Relaxed structures from a DFT study of an O vacancy near the interface of amorphous HfO2 on amorphous InGaZnO4

They can include metastable forms and reference structures, such as a clean host or a free molecule. Learned potentials proposed many of the starting structures, and made any amorphous part.

A periodic cell (Ga20Hf40In20O159Zn20), relaxed in r2SCAN:
259
Lattice="11 0 0 0 11 0 0 0 26.3517" pbc="T T T"
O 6.043 8.362 0.008
O 7.834 0.977 0.08
Ga 1.206 4.986 0.302
O 5.16 0.032 0.436
O 4.313 5.671 0.411
O 0.506 6.73 0.673
O 3.467 8.177 0.742
In 9.583 2.361 0.914
Zn 5.213 1.974 1.025
O 9.071 7.28 1.54
Zn 7.041 7.548 1.508
O 7.529 9.673 1.592
O 0.732 9.935 1.629
O 7.061 5.475 1.775
In 4.854 9.528 1.834
In 1.791 0.881 1.861
O 0.558 2.517 1.944
In 9.622 9.785 1.855
Zn 7.249 0.595 2.047
O 3.601 2.043 2.15
O 1.808 5.14 2.097
O 6.645 2.427 2.306
In 3.67 6.515 2.26
Ga 0.686 6.653 2.536
O 9.222 0.841 2.616
O 9.2 3.777 2.627
Ga 8.721 5.605 2.651
O 5.415 7.712 2.761
O 3.16 10.361 2.783
Zn 2.917 3.624 2.921
Zn 6.098 4.13 2.941
O 1.951 7.771 3.066
O 4.422 4.821 3.435
O 5.813 10.861 3.377
In 0.146 3.743 3.633
O 10.385 6.011 3.629
Ga 1.602 9.533 3.575
Zn 4.154 0.871 3.7
O 10.27 9.281 3.85
Zn 8.153 2.461 3.855
O 1.179 0.444 4.012
O 7.845 6.061 4.388
In 10.171 0.395 4.625
O 1.952 3.91 4.615
In 5.745 7.325 4.782
In 9.215 7.725 4.767
Ga 6.821 10.439 4.834
O 6.751 3.373 4.934
O 3.631 6.803 4.923
O 7.331 8.709 4.965
O 10.206 2.625 5.136
O 8.142 0.744 5.205
O 3.703 1.674 5.37
O 2.041 9.36 5.434
In 3.643 4.772 5.535
Ga 7.334 4.877 5.808
In 2.002 0.591 6.084
Zn 5.376 2.218 6.057
O 5.746 5.731 6.213
Ga 3.004 7.972 6.163
O 5.957 0.122 6.321
O 10.963 10.748 6.502
O 9.969 7.588 6.657
O 4.787 8.468 6.67
Ga 10.661 3.077 6.888
Zn 0.472 8.835 6.906
Ga 7.722 1.021 7.086
O 8.356 4.934 7.346
O 0.104 4.776 7.443
O 1.881 7.444 7.497
Ga 4.875 10.147 7.461
O 1.002 1.934 7.605
O 3.347 4.527 7.582
O 9.199 2.211 7.733
O 6.454 2.308 7.661
Ga 9.793 6.09 7.67
Zn 5.597 6.959 7.739
O 3.123 10.677 7.698
O 8.459 10.629 8.049
Zn 1.777 5.593 8.12
In 10.389 0.447 8.46
O 7.229 7.284 8.71
In 7.801 3.505 8.901
O 0.593 9.572 8.883
O 5.746 10.423 9.034
Zn 2.022 2.28 9.176
Ga 4.226 4.537 9.284
O 4.531 6.46 9.265
In 7.574 9.22 9.265
Ga 2.389 10.005 9.284
Zn 5.496 1.397 9.431
O 10.285 6.674 9.397
O 3.936 2.675 9.565
O 6.102 4.495 10.033
O 3.656 8.913 10.029
O 2.422 5.393 10.137
Ga 10.903 8.351 10.115
O 7.17 1.984 10.247
O 2.169 0.477 10.312
O 10.066 0.963 10.442
Ga 3.162 7.147 10.548
O 8.995 3.987 10.607
In 6.338 6.618 10.57
O 9.275 9.05 10.631
Ga 9.629 5.7 10.829
O 1.345 2.752 10.973
O 1.407 7.911 11.105
O 6.501 8.793 11.113
Ga 4.925 9.848 11.129
In 8.25 0.636 11.347
O 5.094 0.672 11.327
Zn 0.636 0.626 11.563
In 3.409 1.832 11.59
Zn 6.764 3.359 11.689
Ga 1.715 4.404 11.658
O 8.176 6.439 11.664
O 0.003 5.199 11.942
O 4.55 6.755 11.901
O 3.507 3.911 12.164
In 9.839 3.211 12.442
In 8.567 8.452 12.569
O 0.305 9.97 12.592
O 4.229 9.42 12.809
O 7.902 2.163 12.89
Ga 4.47 5.229 12.895
Ga 1.056 8.335 12.985
O 8.107 10.517 13.06
O 10.778 1.569 13.232
O 6.196 4.531 13.173
O 2.67 1.026 13.361
O 10.391 7.485 13.375
O 2.006 6.7 13.485
Zn 5.507 8.238 13.495
O 1.205 3.928 13.622
Zn 7.766 5.8 13.72
O 7.21 7.632 13.878
Zn 10.232 10.73 13.939
O 9.383 4.592 14.006
Hf 0.221 5.717 14.137
Zn 3.274 10.322 14.173
Hf 1.431 2.127 14.469
Hf 7.425 0.982 14.635
O 4.254 5.518 14.731
O 1.846 8.861 14.774
O 5.656 2.264 15.077
Hf 2.98 7.127 15.292
O 4.699 8.212 15.341
Hf 5.678 4.245 15.389
O 8.97 10.898 15.421
O 0.674 0.33 15.551
O 8.433 2.373 15.733
O 7.338 5.229 15.712
O 6.091 10.843 15.738
O 2.878 2.621 15.867
O 1.645 5.643 15.87
O 10.194 6.025 15.926
O 0.101 2.815 15.954
O 3.365 10.727 16.087
Hf 9.182 4.28 16.209
Hf 4.511 1.28 16.522
Hf 10.009 1.173 16.591
Hf 1.296 9.742 16.719
Hf 5.814 9.062 16.777
O 7.489 8.064 16.935
O 10.786 8.275 17.146
O 2.387 7.857 17.165
O 5.371 4.284 17.331
Hf 1.749 3.375 17.478
Hf 0.579 6.424 17.457
O 10.863 4.351 17.683
O 10.461 10.617 17.848
O 5.066 7.418 17.931
O 8.291 4.618 17.988
O 5.832 1.478 18.052
Hf 6.729 6.119 18.124
Hf 9.017 8.776 18.137
O 9.315 1.992 18.325
O 3.454 2.295 18.28
O 2.237 10.27 18.367
O 2.088 5.158 18.587
O 5.084 9.926 18.55
O 7.93 10.416 18.571
O 1.012 1.995 18.662
Hf 3.526 8.507 19.015
Hf 5.205 3.23 19.135
O 8.094 7.195 19.192
Hf 9.795 3.791 19.325
O 10.557 6.147 19.335
Hf 9.646 0.433 19.657
Hf 2.528 0.861 19.674
O 5.811 5.305 19.687
O 1.648 7.789 19.708
Hf 6.283 0.255 19.753
O 9.943 8.967 19.994
O 6.814 2.521 20.181
O 4.532 1.274 20.392
Hf 1.343 5.786 20.387
O 0.501 0.197 20.627
O 8.612 4.792 20.574
O 2.971 9.931 20.631
O 4.247 7.616 20.698
O 9.676 2.207 20.798
O 4.132 3.841 20.772
O 0.395 4.052 20.767
O 8.076 0.184 20.929
Hf 9.21 6.723 20.912
Hf 0.774 9.147 21.036
O 2.249 2.019 21.386
O 5.95 9.94 21.486
Hf 4.627 5.709 21.552
O 0.112 7.068 21.744
Hf 7.477 3.57 21.753
O 7.84 7.861 21.849
Hf 0.367 2.259 21.893
O 2.505 5.962 22.005
Hf 4.109 2.328 22.295
O 6.459 5.25 22.271
Hf 4.132 9.232 22.256
Hf 7.88 9.808 22.403
O 2.027 8.723 22.631
O 10.063 9.637 22.595
O 3.982 0.207 22.861
O 6.128 2.411 22.896
O 8.896 5.717 22.875
O 4.141 4.31 23.175
O 5.077 7.467 23.2
O 8.64 2.984 23.296
O 0.665 0.889 23.494
Hf 1.44 6.996 23.452
O 0.343 3.438 23.575
Hf 7.207 6.744 23.562
O 8.511 0.197 23.988
O 7.458 8.736 24.173
O 3.277 2.16 24.294
Hf 9.656 4.493 24.371
Hf 10.401 10.548 24.363
O 6.103 0.225 24.509
Hf 7.315 1.951 24.603
O 10.943 6.162 24.565
O 2.821 6.376 24.745
O 3.752 9.285 24.677
Hf 4.098 0.281 24.872
O 5.882 5.749 24.904
O 0.508 8.714 24.927
Hf 1.195 2.238 25.06
Hf 4.168 4.265 25.133
O 8.454 6.226 25.313
Hf 4.513 7.353 25.361
O 5.608 2.93 25.705
O 8.305 3.511 25.723
O 10.665 1.135 25.837
Hf 7.211 10.031 25.801
O 2.368 3.775 25.949
Hf 9.944 7.431 25.917
O 9.321 9.426 25.998
O 2.3 0.445 26.073
O 10.815 3.895 26.077
Zn 7.007 4.884 26.294
In 1.933 9.29 26.334

A periodic cell (Ga20Hf40In20O159Zn20, charge +1, net moment 1 μB), relaxed in r2SCAN:
259
Lattice="11 0 0 0 11 0 0 0 26.3517" pbc="T T T"
O 7.849 1.006 0.049
O 6.049 8.346 0.088
In 1.792 9.25 0.113
O 5.168 0.008 0.427
O 4.328 5.65 0.443
O 3.403 8.143 0.661
In 9.507 2.305 0.86
Ga 1.238 4.107 0.858
O 10.941 7.47 0.945
Zn 5.207 1.956 0.981
O 7.582 9.735 1.53
Zn 6.946 7.497 1.62
O 0.686 10.092 1.684
In 1.842 0.904 1.825
O 7.033 5.407 1.808
In 4.808 9.464 1.769
In 9.628 9.589 1.858
Zn 7.265 0.582 2.04
O 0.734 2.697 2.017
O 1.631 5.358 2.072
O 3.644 1.992 2.2
O 6.615 2.397 2.317
In 3.558 6.436 2.257
Ga 0.523 6.788 2.536
O 8.699 7.46 2.465
O 9.245 0.901 2.6
O 9.223 3.776 2.641
Ga 8.612 5.561 2.834
O 5.291 7.662 2.782
O 3.138 10.311 2.757
Zn 5.999 4.098 2.921
O 1.887 7.814 3.058
O 5.845 10.748 3.349
O 4.339 4.764 3.53
Zn 3.107 3.186 3.551
Ga 1.538 9.569 3.584
Zn 4.206 0.688 3.691
O 10.4 5.954 3.73
Zn 8.135 2.463 3.81
In 0.128 3.885 3.754
O 10.357 9.339 3.894
O 1.21 0.551 4
O 7.752 5.977 4.535
In 10.179 0.452 4.576
In 9.134 7.749 4.64
O 1.903 3.966 4.796
In 5.723 7.293 4.785
Ga 6.821 10.416 4.847
O 6.721 3.326 4.944
O 3.595 6.881 4.92
O 7.272 8.685 5.056
O 8.138 0.724 5.197
O 3.688 1.755 5.221
O 10.192 2.661 5.154
O 2.037 9.444 5.43
In 3.583 4.937 5.655
Ga 7.23 4.81 5.893
Zn 5.377 2.193 6.008
In 1.981 0.635 6.068
Ga 2.972 8.051 6.165
O 5.891 0.155 6.266
O 5.647 5.709 6.271
O 10.944 10.792 6.471
O 9.906 7.596 6.556
O 4.755 8.493 6.69
Zn 0.393 8.854 6.848
Ga 10.649 3.107 6.905
Ga 7.73 1.052 7.067
O 0.047 4.817 7.44
O 8.299 4.94 7.385
O 1.821 7.467 7.448
Ga 4.863 10.177 7.453
O 0.998 1.964 7.589
O 6.443 2.321 7.636
O 3.258 4.544 7.644
Ga 9.727 6.137 7.624
O 9.188 2.228 7.73
O 3.119 10.743 7.676
Zn 5.572 7.009 7.757
O 8.443 10.644 8.021
Zn 1.697 5.646 8.175
In 10.379 0.457 8.435
O 7.225 7.302 8.69
O 0.578 9.59 8.837
In 7.789 3.507 8.918
O 5.75 10.454 9.006
Zn 2.014 2.316 9.162
In 7.563 9.239 9.246
Ga 4.195 4.565 9.318
O 4.521 6.479 9.276
Ga 2.37 10.034 9.253
Zn 5.486 1.42 9.423
O 10.27 6.707 9.352
O 3.931 2.695 9.552
O 6.09 4.506 10.037
O 3.645 8.941 9.986
O 2.405 5.433 10.147
Ga 10.891 8.382 10.086
O 7.165 1.984 10.242
O 2.145 0.501 10.281
O 10.072 0.979 10.41
O 9.002 4.004 10.589
In 6.342 6.63 10.565
Ga 3.16 7.183 10.557
O 9.264 9.081 10.604
Ga 9.631 5.721 10.796
O 1.343 2.786 10.952
O 1.397 7.946 11.072
O 6.484 8.809 11.079
Ga 4.912 9.867 11.106
O 5.07 0.688 11.302
In 8.275 0.658 11.34
Zn 0.632 0.636 11.55
In 3.392 1.852 11.571
O 8.185 6.467 11.636
Zn 6.759 3.364 11.694
Ga 1.711 4.431 11.665
O 10.993 5.224 11.921
O 4.556 6.773 11.897
O 3.515 3.933 12.133
In 9.848 3.236 12.43
In 8.579 8.47 12.556
O 0.279 9.971 12.557
O 4.214 9.423 12.774
O 7.913 2.18 12.872
Ga 4.479 5.24 12.886
Ga 1.054 8.346 12.961
O 8.08 10.526 13.03
O 10.773 1.575 13.2
O 6.206 4.55 13.161
O 2.648 1.026 13.325
O 2.01 6.703 13.434
O 10.389 7.502 13.364
Zn 5.508 8.251 13.46
O 1.194 3.934 13.595
Zn 7.772 5.818 13.726
O 7.213 7.647 13.853
Zn 10.258 10.734 13.939
O 9.383 4.604 13.992
Hf 0.217 5.736 14.12
Zn 3.275 10.331 14.143
Hf 1.427 2.131 14.45
Hf 7.427 0.979 14.613
O 4.257 5.512 14.719
O 1.85 8.864 14.734
O 5.662 2.263 15.049
Hf 2.992 7.134 15.249
O 4.714 8.212 15.306
Hf 5.685 4.242 15.381
O 8.971 10.889 15.393
O 0.673 0.321 15.519
O 8.435 2.365 15.719
O 7.348 5.228 15.713
O 6.094 10.833 15.705
O 2.88 2.614 15.839
O 1.643 5.664 15.814
O 0.096 2.797 15.931
O 10.194 6.023 15.914
O 3.357 10.728 16.052
Hf 9.198 4.268 16.194
Hf 4.526 1.265 16.495
Hf 10.009 1.157 16.572
Hf 5.852 9.039 16.74
Hf 1.322 9.739 16.695
O 7.533 8.057 16.918
O 2.416 7.85 17.125
O 10.816 8.268 17.125
O 5.386 4.265 17.319
Hf 0.605 6.416 17.423
Hf 1.768 3.343 17.465
O 10.893 4.34 17.649
O 10.487 10.607 17.835
O 5.104 7.393 17.89
O 5.857 1.45 18.012
O 8.322 4.609 17.983
Hf 6.767 6.107 18.111
Hf 9.055 8.756 18.129
O 9.351 1.998 18.308
O 3.48 2.268 18.251
O 2.268 10.25 18.342
O 2.13 5.136 18.531
O 5.123 9.9 18.509
O 7.981 10.408 18.558
O 1.039 1.971 18.658
Hf 3.57 8.481 18.98
Hf 5.239 3.196 19.109
O 8.133 7.177 19.179
Hf 9.826 3.813 19.303
O 10.597 6.115 19.313
Hf 9.677 0.442 19.635
Hf 6.324 0.233 19.72
Hf 2.569 0.832 19.652
O 5.868 5.277 19.679
O 1.688 7.763 19.666
O 9.995 8.885 19.992
O 6.864 2.472 20.123
Hf 1.403 5.761 20.331
O 4.57 1.241 20.354
O 0.513 0.169 20.613
O 8.678 4.802 20.608
O 3 9.897 20.603
O 0.453 4.031 20.72
O 4.291 7.574 20.65
O 9.676 2.226 20.79
O 4.199 3.801 20.761
O 8.125 0.158 20.917
Hf 9.273 6.745 20.905
Hf 0.836 9.109 21.011
O 2.288 1.992 21.355
O 5.997 9.91 21.438
Hf 4.72 5.672 21.537
Hf 7.551 3.493 21.703
O 0.199 7.026 21.727
Hf 0.405 2.264 21.837
O 7.858 7.835 21.837
O 2.587 5.875 21.943
Hf 4.198 9.181 22.221
Hf 4.155 2.288 22.271
O 6.553 5.175 22.273
Hf 7.897 9.785 22.386
O 2.115 8.644 22.583
O 10.058 9.573 22.604
O 4.034 0.161 22.809
O 6.188 2.358 22.838
O 8.999 5.784 22.932
O 5.15 7.369 23.117
O 4.215 4.247 23.183
O 8.683 3.012 23.307
O 0.666 0.863 23.422
Hf 1.587 6.903 23.383
O 0.396 3.427 23.544
Hf 7.237 6.706 23.544
O 8.511 0.21 23.947
O 3.26 2.07 24.211
O 7.44 8.709 24.177
Hf 10.394 10.569 24.325
Hf 9.72 4.494 24.386
O 6.116 0.245 24.519
O 3.926 9.21 24.542
Hf 7.309 1.973 24.578
O 0.094 6.136 24.557
O 2.98 6.258 24.657
Hf 4.108 0.201 24.824
O 0.599 8.784 24.817
O 5.933 5.758 24.932
Hf 1.246 2.158 24.951
Hf 4.146 4.292 25.151
Hf 4.561 7.345 25.335
O 8.535 6.23 25.387
Hf 10.057 7.52 25.595
O 5.615 2.945 25.684
O 8.326 3.525 25.716
O 10.743 1.097 25.847
Hf 7.224 10.031 25.793
O 9.331 9.449 25.927
O 2.34 0.344 26.059
O 2.487 3.485 26.076
O 10.842 3.768 26.08
Zn 7.038 4.884 26.31

A periodic cell (Ga20Hf40In20O159Zn20, charge +2), relaxed in r2SCAN:
259
Lattice="11 0 0 0 11 0 0 0 26.3517" pbc="T T T"
O 7.949 0.939 0.017
O 6.033 8.387 0.038
O 0.082 1.812 0.108
O 10.453 5.044 0.238
In 1.752 9.201 0.233
O 5.215 0.055 0.405
O 4.359 5.632 0.41
O 3.47 8.187 0.671
Ga 1.048 4.39 0.815
Zn 5.238 1.986 0.939
In 9.257 2.393 1.028
O 0.303 7.763 1.088
Zn 6.944 7.377 1.408
O 7.64 9.7 1.539
O 8.883 7.218 1.639
In 1.67 1.121 1.723
O 7.021 5.328 1.748
O 0.66 10.263 1.73
In 9.691 9.429 1.779
In 4.866 9.523 1.754
Zn 7.286 0.518 2.071
O 3.607 2.132 2.06
O 1.823 5.527 2.067
O 6.745 2.395 2.188
O 0.981 3.091 2.214
In 3.7 6.516 2.197
Ga 8.702 5.583 2.579
Ga 0.727 6.913 2.65
O 3.185 10.514 2.586
O 9.197 1.008 2.732
O 9.243 3.806 2.736
O 5.415 7.707 2.727
Zn 6.053 4.023 2.903
Zn 2.865 3.599 3.071
O 2.044 7.978 3.2
O 5.819 10.838 3.374
O 4.42 4.784 3.475
Ga 1.764 9.762 3.539
Zn 4.168 0.926 3.576
O 10.414 6.111 3.668
Zn 8.22 2.424 3.923
In 0.084 4.007 3.905
O 10.153 9.27 3.854
O 1.198 0.607 4.007
O 7.832 6.027 4.383
In 10.186 0.355 4.58
O 1.946 4.081 4.748
In 5.766 7.296 4.735
In 9.162 7.698 4.756
Ga 6.815 10.422 4.84
O 6.76 3.326 4.911
O 3.687 6.862 4.887
O 7.294 8.685 4.993
O 10.175 2.676 5.207
O 8.172 0.673 5.261
O 3.732 1.765 5.264
O 2.308 9.609 5.36
In 3.675 4.877 5.562
Ga 7.317 4.839 5.787
Zn 5.398 2.159 6.031
In 2.05 0.668 6.074
Ga 3.024 8.081 6.058
O 5.744 5.715 6.201
O 5.934 0.117 6.309
O 0.01 10.706 6.464
O 9.905 7.576 6.65
O 4.788 8.472 6.697
Zn 0.415 8.817 6.927
Ga 10.624 3.083 6.961
Ga 7.72 0.983 7.111
O 8.349 4.891 7.315
O 1.833 7.464 7.296
O 0.072 4.797 7.46
Ga 4.868 10.146 7.475
O 0.996 1.933 7.589
O 6.46 2.297 7.634
O 3.346 4.574 7.57
Ga 9.738 6.098 7.69
Zn 5.591 6.966 7.732
O 3.148 10.77 7.729
O 9.189 2.176 7.772
O 8.473 10.579 8.033
Zn 1.762 5.644 8.077
In 10.399 0.406 8.429
O 7.246 7.25 8.682
In 7.782 3.487 8.907
O 0.6 9.551 8.869
O 5.776 10.436 9.017
Zn 1.996 2.284 9.178
Ga 4.202 4.552 9.287
O 4.535 6.465 9.259
In 7.568 9.191 9.255
Ga 2.388 10.034 9.278
Zn 5.471 1.407 9.438
O 10.274 6.694 9.389
O 3.914 2.691 9.535
O 6.097 4.482 10.005
O 3.652 8.921 9.982
O 2.401 5.424 10.088
Ga 10.894 8.37 10.14
O 7.164 1.961 10.236
O 2.127 0.493 10.302
O 10.086 0.93 10.396
O 9.003 3.988 10.573
In 6.335 6.603 10.564
Ga 3.164 7.161 10.55
O 9.255 9.055 10.615
Ga 9.617 5.705 10.82
O 1.322 2.784 10.946
O 1.411 7.923 11.092
O 6.476 8.775 11.071
Ga 4.919 9.852 11.108
O 5.036 0.681 11.29
In 8.298 0.658 11.344
Zn 0.623 0.6 11.574
In 3.369 1.852 11.585
Ga 1.696 4.434 11.634
O 8.167 6.447 11.643
Zn 6.763 3.35 11.688
O 10.991 5.212 11.925
O 4.542 6.751 11.884
O 3.485 3.938 12.118
In 9.855 3.229 12.444
O 0.235 9.926 12.549
In 8.57 8.456 12.571
O 4.22 9.418 12.774
O 7.913 2.173 12.864
Ga 4.46 5.228 12.89
Ga 1.046 8.318 12.981
O 8.03 10.511 13.008
O 6.185 4.53 13.146
O 10.75 1.541 13.19
O 2.617 1.004 13.323
O 2 6.668 13.445
O 10.377 7.471 13.364
Zn 5.503 8.245 13.469
O 1.156 3.899 13.603
Zn 7.75 5.799 13.739
O 7.202 7.63 13.856
O 9.366 4.594 13.992
Zn 10.245 10.705 13.951
Hf 0.21 5.712 14.139
Zn 3.265 10.313 14.146
Hf 1.399 2.105 14.467
Hf 7.387 0.961 14.602
O 4.245 5.495 14.719
O 1.842 8.846 14.723
O 5.62 2.237 15.044
Hf 2.982 7.117 15.256
O 4.698 8.202 15.301
Hf 5.664 4.214 15.384
O 8.925 10.857 15.379
O 0.626 0.289 15.511
O 8.393 2.343 15.713
O 7.322 5.209 15.717
O 6.061 10.823 15.711
O 1.637 5.649 15.837
O 2.847 2.586 15.851
O 0.057 2.755 15.943
O 10.184 6.002 15.924
O 3.317 10.712 16.058
Hf 9.182 4.246 16.197
Hf 4.49 1.246 16.511
Hf 9.951 1.128 16.567
Hf 5.835 9.025 16.739
Hf 1.304 9.73 16.702
O 7.514 8.044 16.891
O 2.412 7.858 17.121
O 10.807 8.25 17.123
O 5.345 4.23 17.313
Hf 0.599 6.399 17.449
Hf 1.743 3.325 17.488
O 10.875 4.319 17.642
O 10.455 10.596 17.835
O 5.092 7.385 17.886
O 5.826 1.45 18.032
O 8.303 4.569 17.971
Hf 6.747 6.074 18.099
Hf 9.029 8.75 18.096
O 9.317 1.969 18.314
O 3.432 2.23 18.268
O 2.207 10.28 18.363
O 5.091 9.904 18.5
O 2.105 5.089 18.561
O 7.941 10.396 18.554
O 0.989 2.029 18.764
Hf 3.556 8.476 18.965
Hf 5.19 3.196 19.128
O 8.124 7.151 19.143
Hf 9.827 3.772 19.303
O 10.586 6.053 19.318
Hf 9.645 0.417 19.647
O 1.672 7.705 19.62
Hf 6.289 0.241 19.707
Hf 2.5 0.84 19.713
O 5.811 5.263 19.657
O 9.971 8.857 19.943
O 6.806 2.466 20.161
O 4.511 1.241 20.383
Hf 1.382 5.713 20.378
O 8.619 4.77 20.529
O 4.259 7.582 20.632
O 2.961 9.882 20.59
O 0.463 0.142 20.654
O 9.642 2.2 20.804
O 4.117 3.791 20.764
O 8.087 0.123 20.924
O 0.391 4.018 20.857
Hf 9.252 6.697 20.863
Hf 0.817 9.057 20.933
O 5.932 9.895 21.436
O 2.202 1.946 21.51
Hf 4.667 5.684 21.531
Hf 7.55 3.497 21.718
O 0.178 7.005 21.688
O 7.84 7.785 21.808
Hf 0.303 2.254 21.952
O 2.566 5.931 21.965
O 6.488 5.139 22.248
Hf 4.131 9.166 22.215
Hf 4.149 2.291 22.286
Hf 7.771 9.726 22.363
O 10.043 9.389 22.511
O 2.026 8.707 22.578
O 3.991 0.175 22.833
O 8.921 5.6 22.848
O 6.175 2.35 22.865
O 5.088 7.331 23.068
O 4.146 4.244 23.18
O 8.691 2.92 23.304
Hf 1.52 6.966 23.425
Hf 7.213 6.657 23.514
O 0.486 0.767 23.597
O 0.342 3.341 23.747
O 8.564 0.038 23.977
O 7.317 8.676 24.115
Hf 10.408 10.181 24.188
O 3.408 2.1 24.368
Hf 9.677 4.514 24.378
O 10.978 6.14 24.404
O 6.168 0.198 24.483
O 3.94 9.178 24.476
Hf 7.351 1.909 24.555
O 2.925 6.284 24.683
Hf 4.162 0.132 24.834
O 5.872 5.746 24.87
O 0.627 8.56 24.901
Hf 1.398 2.009 24.98
Hf 4.062 4.281 25.137
O 8.416 6.205 25.246
Hf 4.554 7.334 25.283
O 5.69 3.037 25.688
O 8.403 3.47 25.731
Hf 7.314 9.969 25.756
Hf 10.091 7.138 25.942
O 9.358 9.218 25.887
O 2.296 0.257 25.955
O 2.213 3.692 25.958
Zn 6.919 4.763 26.241
